Relaxed structures: F-43m SiC(110) on P21/m ZrS3(001)

4 cells of SiC(110) on 3 of ZrS3(001), with [1-10] along [1-10]; the film is strained by +2.4% and +2.4% in the plane and −0.6% along its normal. The learned potential PET-MAD placed the film on the substrate, for up to three pairs of terminations. DFT then relaxed up to 6 Å on each side of the interface, with the rest of the substrate held and the rest of the film rigid, and the same atoms of each slab alone.

The interface (48 C, 54 S, 48 Si and 18 Zr atoms), relaxed in r2SCAN+rVV10:
168
Lattice="3.6367 5.1429 0 -7.2734 5.1429 0 0 0 56" pbc="T T F"
S -2.734 1.978 6.83
S 0.903 1.978 6.83
S -6.364 5.057 6.824
S -2.727 5.057 6.824
S 0.91 5.057 6.824
S -2.734 7.121 6.83
Zr -0.911 0.947 8.399
Zr -4.548 6.089 8.399
Zr -0.911 6.089 8.399
S -4.546 3.519 9.312
S -0.909 3.518 9.312
S -4.546 8.661 9.312
S -6.365 6.085 10.263
S -2.728 6.085 10.263
S 0.908 6.085 10.263
Zr -2.727 3.515 11.175
Zr 0.909 3.515 11.175
Zr -2.727 8.658 11.175
S -0.909 2.474 12.735
S -4.546 7.617 12.735
S -0.909 7.617 12.735
S -4.546 4.537 12.754
S -0.909 4.537 12.754
S 2.728 4.537 12.754
S -2.727 3.149 15.794
S 0.909 3.149 15.794
S -6.364 6.229 15.774
S -2.727 6.229 15.774
S 0.909 6.229 15.774
S -2.727 8.292 15.794
Zr -0.909 2.108 17.354
Zr -4.546 7.251 17.354
Zr -0.909 7.251 17.354
S -4.546 4.681 18.251
S -0.909 4.681 18.251
S 2.728 4.681 18.251
S -2.727 2.108 19.224
S 0.909 2.108 19.224
S -2.727 7.251 19.224
Zr -6.364 4.681 20.121
Zr -2.727 4.681 20.121
Zr 0.909 4.681 20.121
S -4.546 3.64 21.681
S -0.909 3.64 21.681
S -4.546 5.703 21.701
S -0.909 5.703 21.701
S 2.728 5.703 21.701
S -4.546 8.783 21.681
S -2.727 2.251 24.721
S 0.909 2.251 24.721
S -2.727 4.315 24.741
S 0.909 4.315 24.741
S -2.727 7.394 24.721
S -2.727 9.458 24.741
Zr -4.546 3.274 26.3
Zr -0.909 3.274 26.3
Zr -4.546 8.417 26.3
S -0.934 0.704 27.247
S -4.444 5.825 27.269
S -1.139 5.804 27.343
S 0.915 3.229 28.091
S -2.708 8.57 28.067
S -2.749 3.177 28.22
Zr 0.723 5.728 28.924
Zr -6.218 5.88 28.968
Zr -2.7 5.051 30.045
S -4.103 7.222 30.285
S -0.244 4.072 30.56
S 2.73 4.617 30.622
S -1.034 6.912 30.605
S -1.278 1.592 30.672
S -5.067 4.458 30.718
C -2.438 4.246 32.367
C -0.513 6.732 32.358
Si -4.44 7.471 32.419
C -4.192 9.387 32.387
Si -2.43 2.382 32.472
Si -0.679 4.849 32.489
Si -6.077 5.034 32.525
C 1.172 1.672 32.558
C -3.334 6.819 33.834
C -1.531 1.687 33.941
C -5.153 4.228 33.93
C 0.305 4.238 33.941
Si -3.368 4.893 33.865
Si 2.076 4.926 33.894
Si -1.547 7.474 33.857
Si 0.283 2.323 33.954
C -2.444 4.264 35.427
Si -0.634 4.907 35.449
C -0.627 6.826 35.411
Si -4.267 7.468 35.416
C -4.252 9.396 35.407
Si -2.461 2.342 35.451
Si -6.077 4.904 35.454
C -6.075 6.824 35.489
C -1.534 1.686 36.969
Si 0.282 2.334 36.984
C -5.165 4.252 36.974
C 0.287 4.258 36.971
Si -3.357 4.907 36.962
Si 2.098 4.904 36.959
C -3.347 6.83 36.953
Si -1.54 7.476 36.957
Si -2.448 2.333 38.497
C -2.44 4.257 38.497
Si -6.085 4.905 38.497
Si -0.63 4.905 38.497
C -6.077 6.828 38.497
C -0.622 6.828 38.497
Si -4.267 7.476 38.497
C -4.258 9.4 38.497
C -1.531 1.685 40.027
Si 0.279 2.333 40.027
C -5.167 4.257 40.027
C 0.288 4.257 40.027
Si -3.358 4.905 40.027
Si 2.098 4.905 40.027
C -3.349 6.828 40.027
Si -1.539 7.476 40.027
Si -2.448 2.333 41.556
C -2.44 4.257 41.556
Si -6.085 4.905 41.556
Si -0.63 4.905 41.556
C -6.077 6.828 41.556
C -0.622 6.828 41.556
Si -4.267 7.476 41.556
C -4.258 9.4 41.556
C -1.531 1.685 43.086
Si 0.279 2.333 43.086
C -5.167 4.257 43.086
C 0.288 4.257 43.086
Si -3.358 4.905 43.086
Si 2.098 4.905 43.086
C -3.349 6.828 43.086
Si -1.539 7.476 43.086
Si -2.446 2.331 44.613
C -2.436 4.253 44.612
Si -6.083 4.902 44.613
Si -0.628 4.902 44.613
C -6.073 6.825 44.612
C -0.618 6.825 44.612
Si -4.264 7.474 44.613
C -4.255 9.396 44.612
C -1.535 1.687 46.143
Si 0.277 2.334 46.12
C -5.172 4.258 46.143
C 0.283 4.258 46.143
Si -3.36 4.905 46.12
Si 2.095 4.905 46.12
C -3.354 6.83 46.143
Si -1.542 7.477 46.12
Si -2.447 2.332 47.717
C -2.411 4.235 47.694
Si -6.084 4.904 47.717
Si -0.629 4.904 47.717
C -6.048 6.807 47.694
C -0.593 6.807 47.694
Si -4.266 7.475 47.717
C -4.23 9.378 47.694
Si 0.095 2.462 48.926
Si -3.542 5.034 48.926
Si 1.913 5.034 48.926
Si -1.723 7.605 48.926
C -1.472 1.643 49.136
C -5.108 4.214 49.136
C 0.347 4.214 49.136
C -3.29 6.785 49.136

The strained slab of F-43m SiC(110) alone (48 C and 48 Si atoms), relaxed in r2SCAN+rVV10:
96
Lattice="3.6367 5.1429 0 -7.2734 5.1429 0 0 0 30.24" pbc="T T F"
C -2.416 4.25 6.759
C -6.053 6.821 6.759
C -0.597 6.821 6.76
C -4.235 9.392 6.759
Si -2.648 2.485 6.959
Si -6.286 5.057 6.958
Si -0.83 5.057 6.958
Si -4.467 7.628 6.959
C -1.533 1.697 8.212
Si 0.251 2.364 8.181
C -5.17 4.268 8.211
C 0.286 4.269 8.211
Si -3.386 4.934 8.181
Si 2.07 4.935 8.181
C -3.351 6.839 8.211
Si -1.567 7.507 8.18
C 1.156 1.724 9.766
Si -2.488 2.372 9.777
C -2.48 4.295 9.766
C 2.974 4.295 9.766
Si -6.125 4.943 9.777
Si -0.669 4.944 9.777
C -0.662 6.867 9.766
Si -4.306 7.514 9.777
C -1.56 1.716 11.294
Si 0.251 2.364 11.292
C -5.197 4.288 11.294
C 0.258 4.288 11.294
Si -3.386 4.936 11.292
Si 2.069 4.936 11.292
C -3.379 6.859 11.294
Si -1.568 7.507 11.291
C 1.164 1.718 12.826
Si -2.481 2.367 12.826
C -2.472 4.29 12.826
C 2.983 4.29 12.826
Si -6.118 4.938 12.826
Si -0.662 4.938 12.826
C -0.654 6.861 12.826
Si -4.299 7.509 12.826
C -1.563 1.718 14.355
Si 0.247 2.367 14.355
C -5.2 4.29 14.355
C 0.255 4.29 14.355
Si -3.39 4.938 14.355
Si 2.065 4.938 14.355
C -3.382 6.861 14.355
Si -1.572 7.51 14.355
C 1.164 1.718 15.885
Si -2.481 2.367 15.885
C -2.472 4.29 15.885
C 2.983 4.29 15.885
Si -6.118 4.938 15.885
Si -0.662 4.938 15.885
C -0.654 6.861 15.885
Si -4.299 7.509 15.885
C -1.563 1.718 17.414
Si 0.247 2.367 17.414
C -5.2 4.29 17.414
C 0.255 4.29 17.414
Si -3.39 4.938 17.414
Si 2.065 4.938 17.414
C -3.382 6.861 17.414
Si -1.572 7.51 17.414
C 1.168 1.715 18.941
Si -2.478 2.364 18.942
C -2.469 4.286 18.941
C 2.986 4.286 18.941
Si -6.115 4.936 18.942
Si -0.66 4.936 18.942
C -0.65 6.858 18.941
Si -4.297 7.507 18.942
Si 0.244 2.367 20.448
Si -3.392 4.939 20.448
Si 2.063 4.939 20.448
Si -1.574 7.51 20.448
C -1.568 1.72 20.471
C -5.204 4.291 20.471
C 0.251 4.291 20.471
C -3.386 6.863 20.471
C 1.193 1.697 22.022
Si -2.48 2.365 22.046
C -2.444 4.268 22.022
C 3.011 4.268 22.022
Si -6.117 4.937 22.046
Si -0.661 4.937 22.046
C -0.625 6.84 22.022
Si -4.298 7.508 22.046
Si 0.062 2.495 23.254
Si -3.574 5.067 23.254
Si 1.881 5.067 23.254
Si -1.756 7.638 23.254
C -1.504 1.676 23.465
C -5.141 4.247 23.465
C 0.314 4.247 23.465
C -3.323 6.819 23.465
